Relaxed structures: Pm-3m K3OI(110) on Fd-3m La2Zr2O7(110)

2 cells of K3OI(110) on 1 of La2Zr2O7(110), with [1-10] along [1-10]; the film is strained by +2.5% and +2.5% in the plane and −1.3% along its normal. The learned potential PET-MAD placed the film on the substrate, for up to three pairs of terminations. DFT then relaxed up to 6 Å on each side of the interface, with the rest of the substrate held and the rest of the film rigid, and the same atoms of each slab alone.

The interface (10 I, 30 K, 20 La, 80 O and 20 Zr atoms), relaxed in r2SCAN+rVV10:
160
Lattice="7.6252 0 0 0 10.7837 0 0 0 51.2" pbc="T T F"
O 1.7 8.136 6.764
O 5.925 8.134 6.77
La 3.809 9.623 6.993
Zr 0 9.255 7.09
O 1.493 0.008 7.317
O 6.132 0.007 7.316
O 3.814 0.68 8.638
O 3.813 5.228 8.848
La 1.927 6.744 8.77
La 5.697 6.744 8.765
O 3.81 8.34 8.804
Zr 1.81 1.202 8.933
Zr 5.815 1.199 8.933
O 0 2.134 8.859
O 0 5.549 8.917
O 0.003 8.571 8.923
O 2.254 2.711 10.309
O 5.368 2.712 10.306
O 1.597 10.747 10.456
O 6.027 10.748 10.457
Zr 3.811 4.118 10.616
La 7.624 4.053 10.611
La 3.812 9.314 10.846
Zr 0 9.361 10.836
O 2.242 5.39 11.12
O 5.381 5.387 11.125
O 1.597 8.108 11.098
O 6.028 8.105 11.093
O 3.813 0 12.655
La 1.906 1.348 12.655
La 5.719 1.348 12.655
O 0 2.696 12.655
O 3.813 3.158 12.655
O 0 5.854 12.655
Zr 1.906 6.74 12.655
Zr 5.719 6.74 12.655
O 3.813 7.626 12.655
O 0 10.322 12.655
O 2.233 5.392 14.235
O 5.392 5.392 14.235
O 1.579 8.088 14.235
O 6.046 8.088 14.235
La 0 4.044 14.562
Zr 3.813 4.044 14.562
Zr 0 9.436 14.562
La 3.813 9.436 14.562
O 1.579 0 14.888
O 6.046 0 14.888
O 2.233 2.696 14.888
O 5.392 2.696 14.888
O 3.813 0.462 16.468
Zr 1.906 1.348 16.468
Zr 5.719 1.348 16.468
O 0 2.234 16.468
O 3.813 4.93 16.468
O 0 5.392 16.468
La 1.906 6.74 16.468
La 5.719 6.74 16.468
O 3.813 8.088 16.468
O 0 8.55 16.468
O 1.579 0 18.047
O 6.046 0 18.047
O 2.233 2.696 18.047
O 5.392 2.696 18.047
La 0 4.044 18.374
Zr 3.813 4.044 18.374
Zr 0 9.436 18.374
La 3.813 9.436 18.374
O 2.233 5.392 18.701
O 5.392 5.392 18.701
O 1.579 8.088 18.701
O 6.046 8.088 18.701
O 3.813 0 20.281
La 1.906 1.348 20.281
La 5.719 1.348 20.281
O 0 2.696 20.281
O 3.813 3.158 20.281
O 0 5.854 20.281
Zr 1.906 6.74 20.281
Zr 5.719 6.74 20.281
O 3.813 7.626 20.281
O 0 10.322 20.281
O 2.276 5.418 21.845
O 5.353 5.407 21.843
O 1.565 8.117 21.82
O 6.066 8.123 21.798
La 3.811 9.269 22.078
Zr 0.004 9.414 22.127
La 0.005 4.056 22.302
Zr 3.81 4.067 22.327
O 2.161 2.734 22.548
O 1.67 10.764 22.497
O 5.444 2.713 22.572
O 5.96 10.747 22.56
Zr 1.821 1.244 24.046
O 7.605 8.497 23.979
Zr 5.778 1.244 24.083
La 5.711 6.746 24.07
La 1.924 6.764 24.101
O 3.838 8.209 24.058
O 3.804 5.075 24.164
O 0.013 5.408 24.162
O 7.61 2.19 24.272
O 3.796 1.365 24.666
O 1.465 10.672 25.433
O 6.111 10.718 25.597
Zr 7.623 9.156 25.832
O 6.054 7.881 26.134
O 1.688 8.067 26.094
La 3.789 9.518 26.194
K 3.196 3.686 26.389
K 7.036 3.918 26.471
O 4.988 3.814 28.077
K 5.121 1.224 28.231
K 4.925 6.503 28.175
O 4.328 9.415 28.22
I 0.987 1.133 28.52
I 1.029 6.126 28.625
K 2.566 9.079 30.063
K 6.589 9.12 30.072
K 2.853 3.694 30.182
K 6.689 3.753 30.178
I 4.706 1.011 31.928
I 4.694 6.452 31.919
K 0.875 1.023 32.015
O 0.911 3.696 32.032
K 0.874 6.393 32.036
O 0.783 9.104 31.954
K 2.767 3.714 33.801
K 6.58 3.712 33.801
K 2.767 9.106 33.801
K 6.58 9.103 33.801
I 0.851 1.017 35.638
K 4.66 1.021 35.637
O 4.676 3.715 35.635
I 0.851 6.409 35.638
K 4.66 6.413 35.637
O 4.676 9.107 35.635
K 2.768 3.712 37.471
K 6.58 3.714 37.471
K 2.768 9.103 37.471
K 6.58 9.106 37.471
K 0.848 1.021 39.307
I 4.664 1.017 39.307
O 0.864 3.715 39.304
K 0.848 6.413 39.307
I 4.664 6.409 39.307
O 0.864 9.107 39.304
K 6.474 3.71 40.971
K 6.474 9.102 40.971
K 2.599 3.715 41.328
K 2.599 9.107 41.328
I 0.585 1.017 42.944
K 4.328 1.022 42.938
O 4.716 3.713 42.875
I 0.585 6.409 42.944
K 4.328 6.414 42.938
O 4.716 9.105 42.875
K 6.525 3.711 44.454
K 6.525 9.102 44.454

The strained slab of Pm-3m K3OI(110) alone (10 I, 30 K and 10 O atoms), relaxed in r2SCAN+rVV10:
50
Lattice="7.6252 0 0 0 10.7837 0 0 0 30.72" pbc="T T F"
K 6.506 3.711 6.566
K 6.506 9.102 6.559
I 0.593 1.013 8.028
I 0.59 6.407 8.029
K 4.329 1.016 8.086
O 4.715 3.708 8.131
K 4.332 6.409 8.088
O 4.718 9.102 8.128
K 2.572 3.713 9.67
K 2.585 9.106 9.679
K 6.44 9.103 10.042
K 6.43 3.704 10.05
K 0.847 1.012 11.706
I 4.593 1.007 11.713
O 0.843 3.707 11.694
K 0.842 6.405 11.703
I 4.594 6.406 11.712
O 0.845 9.1 11.695
K 2.749 3.705 13.526
K 6.562 3.703 13.526
K 2.749 9.097 13.526
K 6.562 9.094 13.526
I 0.834 1.008 15.362
K 4.643 1.012 15.361
O 4.658 3.706 15.359
I 0.834 6.4 15.362
K 4.643 6.404 15.361
O 4.658 9.098 15.359
K 2.75 3.703 17.195
K 6.562 3.705 17.196
K 2.75 9.094 17.195
K 6.562 9.097 17.196
K 0.83 1.012 19.031
I 4.646 1.008 19.032
O 0.846 3.706 19.029
K 0.83 6.404 19.031
I 4.646 6.4 19.032
O 0.846 9.098 19.029
K 6.457 3.701 20.695
K 6.457 9.093 20.695
K 2.581 3.706 21.052
K 2.581 9.098 21.052
O 4.698 3.704 22.599
O 4.698 9.096 22.599
I 0.567 1.008 22.668
K 4.31 1.013 22.662
I 0.567 6.4 22.668
K 4.31 6.405 22.662
K 6.507 3.702 24.179
K 6.507 9.094 24.179
